Relaxed structures from a DFT study of HI adsorbed on bare Co(0001)

They can include metastable forms and reference structures, such as a clean host or a free molecule. Learned potentials proposed many of the starting structures, and made any amorphous part.

A slab (Co64HI, net moment 115.4 μB), relaxed in r2SCAN+rVV10 with the first 32 atoms held:
66
Lattice="9.8533 0 0 -4.9267 8.5332 0 0 0 23" pbc="T T F"
Co 0 1.422 5
Co 2.463 1.422 5
Co 4.927 1.422 5
Co 7.39 1.422 5
Co -1.232 3.555 5
Co 1.232 3.555 5
Co 3.695 3.555 5
Co 6.158 3.555 5
Co -2.463 5.689 5
Co 0 5.689 5
Co 2.463 5.689 5
Co 4.927 5.689 5
Co -3.695 7.822 5
Co -1.232 7.822 5
Co 1.232 7.822 5
Co 3.695 7.822 5
Co 1.232 0.711 7.001
Co 3.695 0.711 7.001
Co 6.158 0.711 7.001
Co 8.622 0.711 7.001
Co 0 2.844 7.001
Co 2.463 2.844 7.001
Co 4.927 2.844 7.001
Co 7.39 2.844 7.001
Co -1.232 4.978 7.001
Co 1.232 4.978 7.001
Co 3.695 4.978 7.001
Co 6.158 4.978 7.001
Co -2.463 7.111 7.001
Co 0 7.111 7.001
Co 2.463 7.111 7.001
Co 4.927 7.111 7.001
Co -0.042 1.443 9.116
Co 2.42 1.444 9.065
Co 4.893 1.447 9.057
Co 7.362 1.442 9.078
Co -1.267 3.574 9.059
Co 1.188 3.578 9.062
Co 3.651 3.577 9.06
Co 6.122 3.577 9.057
Co -2.509 5.711 9.05
Co -0.04 5.716 9.052
Co 2.428 5.717 9.057
Co 4.886 5.717 9.057
Co -1.27 7.846 9.055
Co 1.191 7.845 9.061
Co -3.736 7.854 9.062
Co 3.659 7.856 9.078
Co 1.236 0.708 11.037
Co 3.674 0.73 10.967
Co 6.11 0.735 11.004
Co -0.037 2.912 11.032
Co 2.439 2.873 10.983
Co 4.893 2.86 10.979
Co 7.345 2.884 10.977
Co -1.267 5.005 10.967
Co 1.202 5.012 10.968
Co 3.656 5.004 10.979
Co 6.124 5 10.981
Co -2.492 7.128 10.97
Co -0.044 7.126 10.982
Co 2.426 7.12 11.006
Co 4.906 7.113 10.978
Co 8.563 0.717 11.109
H 2.354 8.518 12.013
I 0.136 1.548 13.241

A slab (Co64HI, net moment 115.4 μB), relaxed in r2SCAN+rVV10 with the first 32 atoms held:
66
Lattice="9.8533 0 0 -4.9267 8.5332 0 0 0 23" pbc="T T F"
Co 0 1.422 5
Co 2.463 1.422 5
Co 4.927 1.422 5
Co 7.39 1.422 5
Co -1.232 3.555 5
Co 1.232 3.555 5
Co 3.695 3.555 5
Co 6.158 3.555 5
Co -2.463 5.689 5
Co 0 5.689 5
Co 2.463 5.689 5
Co 4.927 5.689 5
Co -3.695 7.822 5
Co -1.232 7.822 5
Co 1.232 7.822 5
Co 3.695 7.822 5
Co 1.232 0.711 7.001
Co 3.695 0.711 7.001
Co 6.158 0.711 7.001
Co 8.622 0.711 7.001
Co 0 2.844 7.001
Co 2.463 2.844 7.001
Co 4.927 2.844 7.001
Co 7.39 2.844 7.001
Co -1.232 4.978 7.001
Co 1.232 4.978 7.001
Co 3.695 4.978 7.001
Co 6.158 4.978 7.001
Co -2.463 7.111 7.001
Co 0 7.111 7.001
Co 2.463 7.111 7.001
Co 4.927 7.111 7.001
Co -0.041 1.446 9.115
Co 2.413 1.439 9.062
Co 4.882 1.448 9.051
Co 7.354 1.441 9.059
Co -1.265 3.568 9.077
Co 1.182 3.567 9.078
Co 3.648 3.575 9.057
Co 6.119 3.574 9.057
Co -2.505 5.703 9.057
Co -0.043 5.71 9.061
Co 2.419 5.703 9.056
Co 4.884 5.713 9.061
Co -3.739 7.846 9.065
Co -1.274 7.841 9.055
Co 1.185 7.841 9.052
Co 3.652 7.847 9.063
Co 1.235 0.707 11.036
Co 3.664 0.726 10.971
Co 6.115 0.726 10.968
Co 8.542 0.709 11.031
Co 2.45 2.859 10.978
Co 4.889 2.861 10.982
Co 7.331 2.862 10.978
Co -1.279 5.006 11.005
Co 1.202 5.003 11.006
Co 3.65 4.998 10.98
Co 6.126 4.997 10.98
Co -2.493 7.118 10.967
Co -0.037 7.14 10.981
Co 2.417 7.118 10.968
Co 4.888 7.117 10.984
Co -0.035 2.893 11.108
H -0.048 4.364 12.016
I -0.041 1.242 13.239

A slab (Co64HI, net moment 115.3 μB), relaxed in r2SCAN+rVV10 with the first 32 atoms held:
66
Lattice="9.8533 0 0 -4.9267 8.5332 0 0 0 23" pbc="T T F"
Co 0 1.422 5
Co 2.463 1.422 5
Co 4.927 1.422 5
Co 7.39 1.422 5
Co -1.232 3.555 5
Co 1.232 3.555 5
Co 3.695 3.555 5
Co 6.158 3.555 5
Co -2.463 5.689 5
Co 0 5.689 5
Co 2.463 5.689 5
Co 4.927 5.689 5
Co -3.695 7.822 5
Co -1.232 7.822 5
Co 1.232 7.822 5
Co 3.695 7.822 5
Co 1.232 0.711 7.001
Co 3.695 0.711 7.001
Co 6.158 0.711 7.001
Co 8.622 0.711 7.001
Co 0 2.844 7.001
Co 2.463 2.844 7.001
Co 4.927 2.844 7.001
Co 7.39 2.844 7.001
Co -1.232 4.978 7.001
Co 1.232 4.978 7.001
Co 3.695 4.978 7.001
Co 6.158 4.978 7.001
Co -2.463 7.111 7.001
Co 0 7.111 7.001
Co 2.463 7.111 7.001
Co 4.927 7.111 7.001
Co -0.029 1.44 9.077
Co 2.411 1.44 9.081
Co 4.885 1.447 9.059
Co 7.349 1.447 9.057
Co -1.274 3.579 9.057
Co 1.191 3.582 9.057
Co 3.655 3.577 9.055
Co 6.118 3.578 9.066
Co -2.506 5.712 9.058
Co -0.041 5.713 9.061
Co 2.421 5.712 9.06
Co 4.887 5.714 9.059
Co -1.27 7.845 9.058
Co 1.19 7.846 9.06
Co 3.652 7.843 9.058
Co -3.737 7.859 9.085
Co 3.674 0.73 10.977
Co 6.125 0.73 10.989
Co 8.571 0.734 10.973
Co -0.042 2.875 10.977
Co 2.435 2.874 10.98
Co 4.892 2.865 10.99
Co 7.356 2.865 10.993
Co -1.264 4.997 10.987
Co 1.197 4.998 10.986
Co 3.66 4.997 10.985
Co 6.125 4.995 10.99
Co -2.486 7.117 10.976
Co -0.03 7.129 10.987
Co 2.426 7.131 10.985
Co 4.884 7.12 10.988
Co 1.202 0.727 11.092
I 0.965 0.62 13.707
H -2.645 8.348 14.272

A slab (Co64HI, net moment 115.5 μB), relaxed in r2SCAN+rVV10 with the first 32 atoms held:
66
Lattice="9.8533 0 0 -4.9267 8.5332 0 0 0 23" pbc="T T F"
Co 0 1.422 5
Co 2.463 1.422 5
Co 4.927 1.422 5
Co 7.39 1.422 5
Co -1.232 3.555 5
Co 1.232 3.555 5
Co 3.695 3.555 5
Co 6.158 3.555 5
Co -2.463 5.689 5
Co 0 5.689 5
Co 2.463 5.689 5
Co 4.927 5.689 5
Co -3.695 7.822 5
Co -1.232 7.822 5
Co 1.232 7.822 5
Co 3.695 7.822 5
Co 1.232 0.711 7.001
Co 3.695 0.711 7.001
Co 6.158 0.711 7.001
Co 8.622 0.711 7.001
Co 0 2.844 7.001
Co 2.463 2.844 7.001
Co 4.927 2.844 7.001
Co 7.39 2.844 7.001
Co -1.232 4.978 7.001
Co 1.232 4.978 7.001
Co 3.695 4.978 7.001
Co 6.158 4.978 7.001
Co -2.463 7.111 7.001
Co 0 7.111 7.001
Co 2.463 7.111 7.001
Co 4.927 7.111 7.001
Co 7.357 1.445 9.05
Co 6.123 3.575 9.048
Co -0.021 1.438 9.077
Co 2.424 1.44 9.104
Co 4.884 1.44 9.06
Co -1.267 3.575 9.055
Co 1.193 3.579 9.053
Co 3.652 3.574 9.061
Co -2.501 5.718 9.053
Co -0.038 5.715 9.058
Co 2.426 5.712 9.056
Co 4.891 5.713 9.052
Co -1.272 7.848 9.083
Co 1.19 7.846 9.062
Co 3.659 7.848 9.052
Co -3.731 7.858 9.101
Co 3.702 0.745 11.037
Co 6.142 0.74 10.974
Co 8.592 0.729 10.979
Co -0.049 2.874 10.999
Co 2.44 2.907 11.008
Co 4.894 2.864 10.97
Co 7.359 2.862 10.975
Co -1.266 4.985 10.964
Co 1.2 5.012 10.976
Co 3.666 5 10.976
Co 6.126 4.99 10.969
Co -2.505 7.096 11.011
Co -0.013 7.117 10.999
Co 2.437 7.134 10.977
Co 4.872 7.121 10.983
Co 1.212 0.726 11.137
H 1.146 2.236 11.982
I -2.248 8.322 13.256

A slab (Co64HI, net moment 115.4 μB), relaxed in r2SCAN+rVV10 with the first 32 atoms held:
66
Lattice="9.8533 0 0 -4.9267 8.5332 0 0 0 23" pbc="T T F"
Co 0 1.422 5
Co 2.463 1.422 5
Co 4.927 1.422 5
Co 7.39 1.422 5
Co -1.232 3.555 5
Co 1.232 3.555 5
Co 3.695 3.555 5
Co 6.158 3.555 5
Co -2.463 5.689 5
Co 0 5.689 5
Co 2.463 5.689 5
Co 4.927 5.689 5
Co -3.695 7.822 5
Co -1.232 7.822 5
Co 1.232 7.822 5
Co 3.695 7.822 5
Co 1.232 0.711 7.001
Co 3.695 0.711 7.001
Co 6.158 0.711 7.001
Co 8.622 0.711 7.001
Co 0 2.844 7.001
Co 2.463 2.844 7.001
Co 4.927 2.844 7.001
Co 7.39 2.844 7.001
Co -1.232 4.978 7.001
Co 1.232 4.978 7.001
Co 3.695 4.978 7.001
Co 6.158 4.978 7.001
Co -2.463 7.111 7.001
Co 0 7.111 7.001
Co 2.463 7.111 7.001
Co 4.927 7.111 7.001
Co 3.658 3.577 9.049
Co -0.037 1.443 9.063
Co 2.417 1.441 9.061
Co 4.881 1.443 9.056
Co 7.352 1.444 9.06
Co -1.276 3.585 9.056
Co 1.19 3.582 9.053
Co 6.117 3.584 9.056
Co -2.506 5.724 9.079
Co -0.04 5.712 9.062
Co 2.419 5.712 9.054
Co 4.887 5.719 9.061
Co -3.732 7.843 9.116
Co -1.284 7.842 9.079
Co 1.184 7.846 9.056
Co 3.659 7.843 9.063
Co 6.121 0.725 10.978
Co 8.576 0.738 10.982
Co 1.197 0.778 11.034
Co 3.669 0.75 10.979
Co -0.038 2.877 10.966
Co 2.429 2.871 10.97
Co 4.891 2.865 10.979
Co 7.36 2.87 10.978
Co -1.261 4.984 11.004
Co 1.208 4.991 10.983
Co 3.654 4.995 10.97
Co 6.112 4.981 10.979
Co -0.02 7.134 11.004
Co 2.416 7.128 10.967
Co 4.852 7.108 11.034
Co -2.473 7.117 11.113
H -1.204 6.384 12.011
I -3.896 7.938 13.244

A slab (Co64HI, net moment 103.6 μB), relaxed in rev-vdW-DF2 with the first 32 atoms held:
66
Lattice="9.8918 0 0 -4.9459 8.5665 0 0 0 23.0897" pbc="T T F"
Co 0 1.428 5.019
Co 2.473 1.428 5.019
Co 4.946 1.428 5.019
Co 7.419 1.428 5.019
Co -1.237 3.569 5.019
Co 1.237 3.569 5.019
Co 3.709 3.569 5.019
Co 6.182 3.569 5.019
Co -2.473 5.711 5.019
Co 0 5.711 5.019
Co 2.473 5.711 5.019
Co 4.946 5.711 5.019
Co -3.709 7.853 5.019
Co -1.237 7.853 5.019
Co 1.237 7.853 5.019
Co 3.709 7.853 5.019
Co 1.237 0.714 7.028
Co 3.709 0.714 7.028
Co 6.182 0.714 7.028
Co 8.656 0.714 7.028
Co 0 2.855 7.028
Co 2.473 2.855 7.028
Co 4.946 2.855 7.028
Co 7.419 2.855 7.028
Co -1.237 4.997 7.028
Co 1.237 4.997 7.028
Co 3.709 4.997 7.028
Co 6.182 4.997 7.028
Co -2.473 7.139 7.028
Co 0 7.139 7.028
Co 2.473 7.139 7.028
Co 4.946 7.139 7.028
Co 0.005 1.425 9.088
Co 2.485 1.425 9.062
Co 4.957 1.424 9.066
Co 7.432 1.416 9.072
Co -1.22 3.563 9.072
Co 1.238 3.56 9.076
Co 3.718 3.566 9.069
Co 6.191 3.564 9.068
Co -2.464 5.704 9.066
Co 0.01 5.707 9.066
Co 2.483 5.705 9.065
Co 4.953 5.706 9.069
Co -3.701 7.844 9.062
Co -1.228 7.848 9.067
Co 1.245 7.846 9.066
Co 3.718 7.856 9.076
Co 1.277 0.691 10.991
Co 3.717 0.71 11.014
Co 6.176 0.708 11.004
Co 2.489 2.849 11.008
Co 4.946 2.853 11.016
Co 7.398 2.868 10.992
Co -1.235 5.006 11.004
Co 1.243 5.002 11.008
Co 3.712 4.995 11.014
Co 6.185 4.998 11.016
Co -2.466 7.134 11.014
Co 0.005 7.136 11.012
Co 2.472 7.13 11.008
Co 4.96 7.128 11.008
Co 8.653 0.696 11.063
Co 0.015 2.867 11.062
I -0.554 1.748 13.408
H 7.986 2.534 14.057

A slab (Co64HI, net moment 105.8 μB), relaxed in vdW-DF2 with the first 32 atoms held:
66
Lattice="10.2031 0 0 -5.1016 8.8362 0 0 0 23.8165" pbc="T T F"
Co 0 1.472 5.178
Co 2.55 1.472 5.178
Co 5.102 1.472 5.178
Co 7.652 1.472 5.178
Co -1.276 3.681 5.178
Co 1.276 3.681 5.178
Co 3.826 3.681 5.178
Co 6.377 3.681 5.178
Co -2.55 5.891 5.178
Co 0 5.891 5.178
Co 2.55 5.891 5.178
Co 5.102 5.891 5.178
Co -3.826 8.1 5.178
Co -1.276 8.1 5.178
Co 1.276 8.1 5.178
Co 3.826 8.1 5.178
Co 1.276 0.736 7.25
Co 3.826 0.736 7.25
Co 6.377 0.736 7.25
Co 8.928 0.736 7.25
Co 0 2.945 7.25
Co 2.55 2.945 7.25
Co 5.102 2.945 7.25
Co 7.652 2.945 7.25
Co -1.276 5.155 7.25
Co 1.276 5.155 7.25
Co 3.826 5.155 7.25
Co 6.377 5.155 7.25
Co -2.55 7.363 7.25
Co 0 7.363 7.25
Co 2.55 7.363 7.25
Co 5.102 7.363 7.25
Co 0.004 1.459 9.371
Co 2.564 1.467 9.355
Co 5.115 1.466 9.357
Co 7.673 1.46 9.37
Co -1.262 3.676 9.354
Co 1.289 3.673 9.356
Co 3.839 3.674 9.361
Co 6.389 3.673 9.356
Co -2.538 5.883 9.358
Co 0.013 5.883 9.358
Co 2.565 5.883 9.356
Co 5.114 5.882 9.355
Co -3.812 8.091 9.354
Co -1.263 8.092 9.358
Co 1.287 8.091 9.355
Co 3.84 8.103 9.371
Co 1.301 0.728 11.347
Co 6.373 0.731 11.348
Co 0.017 2.95 11.349
Co 7.655 2.952 11.348
Co 2.555 7.346 11.349
Co 5.122 7.346 11.347
Co 3.836 0.731 11.361
Co 8.936 0.731 11.428
Co 2.562 2.939 11.36
Co 5.111 2.94 11.362
Co 1.285 5.149 11.359
Co 3.837 5.148 11.36
Co 6.387 5.149 11.361
Co -1.266 5.151 11.359
Co -2.54 7.357 11.363
Co 0.008 7.357 11.359
I 9.165 0.614 14.534
H 7.844 1.323 15.216

A slab (Co64HI, net moment 108.3 μB), relaxed in RPBE with the first 32 atoms held:
66
Lattice="10.0524 0 0 -5.0262 8.7056 0 0 0 23.4646" pbc="T T F"
Co 0 1.451 5.101
Co 2.513 1.451 5.101
Co 5.027 1.451 5.101
Co 7.539 1.451 5.101
Co -1.257 3.627 5.101
Co 1.257 3.627 5.101
Co 3.77 3.627 5.101
Co 6.282 3.627 5.101
Co -2.513 5.804 5.101
Co 0 5.804 5.101
Co 2.513 5.804 5.101
Co 5.026 5.804 5.101
Co -3.77 7.98 5.101
Co -1.257 7.98 5.101
Co 1.257 7.98 5.101
Co 3.77 7.98 5.101
Co 1.257 0.725 7.142
Co 3.77 0.725 7.142
Co 6.282 0.725 7.142
Co 8.796 0.725 7.142
Co 0 2.901 7.142
Co 2.513 2.901 7.142
Co 5.027 2.901 7.142
Co 7.539 2.901 7.142
Co -1.257 5.079 7.142
Co 1.257 5.079 7.142
Co 3.77 5.079 7.142
Co 6.282 5.079 7.142
Co -2.513 7.255 7.142
Co 0 7.255 7.142
Co 2.513 7.255 7.142
Co 5.027 7.255 7.142
Co 7.545 1.445 9.232
Co -0.004 1.454 9.248
Co 2.516 1.454 9.216
Co 5.028 1.452 9.219
Co -1.248 3.626 9.232
Co 1.247 3.622 9.235
Co 3.768 3.629 9.223
Co 6.283 3.627 9.219
Co -2.514 5.802 9.219
Co 0 5.805 9.221
Co 2.515 5.803 9.217
Co 5.024 5.804 9.223
Co -3.771 7.976 9.215
Co -1.257 7.98 9.221
Co 1.256 7.979 9.221
Co 3.77 7.991 9.235
Co 1.291 0.705 11.167
Co 3.772 0.724 11.19
Co 6.27 0.724 11.183
Co 2.521 2.898 11.188
Co 5.02 2.903 11.191
Co 7.513 2.917 11.172
Co -1.261 5.09 11.183
Co 1.258 5.086 11.185
Co 3.766 5.08 11.191
Co 6.278 5.083 11.191
Co -2.511 7.254 11.19
Co -0.002 7.256 11.189
Co 2.508 7.251 11.185
Co 5.034 7.251 11.188
Co 8.79 0.719 11.255
Co 0.003 2.911 11.256
I -0.519 1.757 13.745
H 8.265 2.494 14.569

The free adsorbate (HI), relaxed in rev-vdW-DF2:
2
HI
I 0.804 0.114 -0.028
H -0.804 -0.114 0.028

The free adsorbate (HI), relaxed in vdW-DF2:
2
HI
I 0.808 0.115 -0.028
H -0.808 -0.115 0.028

The free adsorbate (HI), relaxed in RPBE:
2
HI
I 0.805 0.114 -0.028
H -0.805 -0.114 0.028

A slab (Co64HI, net moment 103.9 μB), relaxed in rev-vdW-DF2 with the first 32 atoms held:
66
Lattice="9.8918 0 0 -4.9459 8.5665 0 0 0 23.0897" pbc="T T F"
Co 0 1.428 5.019
Co 2.473 1.428 5.019
Co 4.946 1.428 5.019
Co 7.419 1.428 5.019
Co -1.237 3.569 5.019
Co 1.237 3.569 5.019
Co 3.709 3.569 5.019
Co 6.182 3.569 5.019
Co -2.473 5.711 5.019
Co 0 5.711 5.019
Co 2.473 5.711 5.019
Co 4.946 5.711 5.019
Co -3.709 7.853 5.019
Co -1.237 7.853 5.019
Co 1.237 7.853 5.019
Co 3.709 7.853 5.019
Co 1.237 0.714 7.028
Co 3.709 0.714 7.028
Co 6.182 0.714 7.028
Co 8.656 0.714 7.028
Co 0 2.855 7.028
Co 2.473 2.855 7.028
Co 4.946 2.855 7.028
Co 7.419 2.855 7.028
Co -1.237 4.997 7.028
Co 1.237 4.997 7.028
Co 3.709 4.997 7.028
Co 6.182 4.997 7.028
Co -2.473 7.139 7.028
Co 0 7.139 7.028
Co 2.473 7.139 7.028
Co 4.946 7.139 7.028
Co -0.001 1.419 9.072
Co 2.475 1.424 9.074
Co 4.951 1.422 9.072
Co 7.428 1.422 9.068
Co -1.231 3.566 9.066
Co 1.244 3.566 9.064
Co 3.71 3.567 9.069
Co 6.183 3.564 9.063
Co -2.468 5.709 9.066
Co 0.004 5.707 9.063
Co 2.478 5.715 9.07
Co 4.952 5.713 9.068
Co -3.711 7.848 9.072
Co 1.247 7.846 9.07
Co 3.714 7.849 9.092
Co -1.23 7.853 9.066
Co 1.252 0.717 11.033
Co 3.717 0.708 11.041
Co 6.165 0.721 10.999
Co 8.658 0.752 11.042
Co -0.001 2.867 11.002
Co 2.474 2.86 11.041
Co 4.957 2.859 11.011
Co 7.419 2.861 11.003
Co -1.231 4.996 11.01
Co 1.236 4.987 10.999
Co 3.712 4.974 10.998
Co 6.191 4.989 11.004
Co -2.46 7.125 11.003
Co -0.005 7.137 10.999
Co 2.442 7.118 11.049
Co 4.984 7.118 11.044
H 2.487 1.431 12.046
I 3.721 7.867 13.214

A slab (Co64HI, net moment 106 μB), relaxed in vdW-DF2 with the first 32 atoms held:
66
Lattice="10.2031 0 0 -5.1016 8.8362 0 0 0 23.8165" pbc="T T F"
Co 0 1.472 5.178
Co 2.55 1.472 5.178
Co 5.102 1.472 5.178
Co 7.652 1.472 5.178
Co -1.276 3.681 5.178
Co 1.276 3.681 5.178
Co 3.826 3.681 5.178
Co 6.377 3.681 5.178
Co -2.55 5.891 5.178
Co 0 5.891 5.178
Co 2.55 5.891 5.178
Co 5.102 5.891 5.178
Co -3.826 8.1 5.178
Co -1.276 8.1 5.178
Co 1.276 8.1 5.178
Co 3.826 8.1 5.178
Co 1.276 0.736 7.25
Co 3.826 0.736 7.25
Co 6.377 0.736 7.25
Co 8.928 0.736 7.25
Co 0 2.945 7.25
Co 2.55 2.945 7.25
Co 5.102 2.945 7.25
Co 7.652 2.945 7.25
Co -1.276 5.155 7.25
Co 1.276 5.155 7.25
Co 3.826 5.155 7.25
Co 6.377 5.155 7.25
Co -2.55 7.363 7.25
Co 0 7.363 7.25
Co 2.55 7.363 7.25
Co 5.102 7.363 7.25
Co 6.379 3.674 9.346
Co 0 1.46 9.368
Co 2.556 1.467 9.356
Co 5.108 1.463 9.36
Co 7.667 1.464 9.362
Co -1.268 3.678 9.352
Co 1.287 3.675 9.352
Co 3.827 3.676 9.357
Co -2.544 5.888 9.351
Co 0.006 5.885 9.351
Co 2.558 5.896 9.361
Co 5.11 5.895 9.361
Co -3.828 8.094 9.368
Co -1.265 8.101 9.354
Co 1.291 8.09 9.363
Co 3.833 8.094 9.392
Co 6.354 0.745 11.339
Co -0.006 2.961 11.344
Co 7.654 2.951 11.346
Co 1.278 5.141 11.342
Co 3.831 5.121 11.336
Co 6.389 5.145 11.347
Co -2.533 7.341 11.344
Co -0.005 7.361 11.343
Co 1.298 0.741 11.378
Co 3.838 0.727 11.395
Co 8.933 0.778 11.401
Co 2.553 2.95 11.393
Co 5.123 2.951 11.352
Co -1.266 5.152 11.356
Co 2.518 7.339 11.407
Co 5.146 7.339 11.403
H 2.568 1.474 12.386
I 3.841 8.118 13.718

A slab (Co64HI, net moment 108.6 μB), relaxed in RPBE with the first 32 atoms held:
66
Lattice="10.0524 0 0 -5.0262 8.7056 0 0 0 23.4646" pbc="T T F"
Co 0 1.451 5.101
Co 2.513 1.451 5.101
Co 5.027 1.451 5.101
Co 7.539 1.451 5.101
Co -1.257 3.627 5.101
Co 1.257 3.627 5.101
Co 3.77 3.627 5.101
Co 6.282 3.627 5.101
Co -2.513 5.804 5.101
Co 0 5.804 5.101
Co 2.513 5.804 5.101
Co 5.026 5.804 5.101
Co -3.77 7.98 5.101
Co -1.257 7.98 5.101
Co 1.257 7.98 5.101
Co 3.77 7.98 5.101
Co 1.257 0.725 7.142
Co 3.77 0.725 7.142
Co 6.282 0.725 7.142
Co 8.796 0.725 7.142
Co 0 2.901 7.142
Co 2.513 2.901 7.142
Co 5.027 2.901 7.142
Co 7.539 2.901 7.142
Co -1.257 5.079 7.142
Co 1.257 5.079 7.142
Co 3.77 5.079 7.142
Co 6.282 5.079 7.142
Co -2.513 7.255 7.142
Co 0 7.255 7.142
Co 2.513 7.255 7.142
Co 5.027 7.255 7.142
Co -0.007 1.445 9.231
Co 2.509 1.45 9.223
Co 5.027 1.447 9.226
Co 7.544 1.448 9.226
Co -1.257 3.628 9.219
Co 1.258 3.627 9.217
Co 3.763 3.629 9.224
Co 6.276 3.625 9.214
Co -2.515 5.807 9.219
Co -0.003 5.803 9.217
Co 2.513 5.812 9.226
Co 5.026 5.811 9.226
Co -3.778 7.98 9.232
Co -1.255 7.985 9.219
Co 1.262 7.977 9.227
Co 3.768 7.98 9.252
Co 1.27 0.733 11.216
Co 3.772 0.722 11.223
Co 6.261 0.734 11.178
Co 8.794 0.765 11.23
Co -0.008 2.916 11.179
Co 2.509 2.906 11.219
Co 5.035 2.908 11.186
Co 7.536 2.91 11.179
Co -1.255 5.08 11.185
Co 1.253 5.07 11.174
Co 3.768 5.057 11.176
Co 6.288 5.074 11.179
Co -2.504 7.243 11.18
Co 2.478 7.237 11.236
Co 5.059 7.237 11.234
Co -0.009 7.255 11.176
H 2.526 1.456 12.222
I 3.774 7.997 13.449
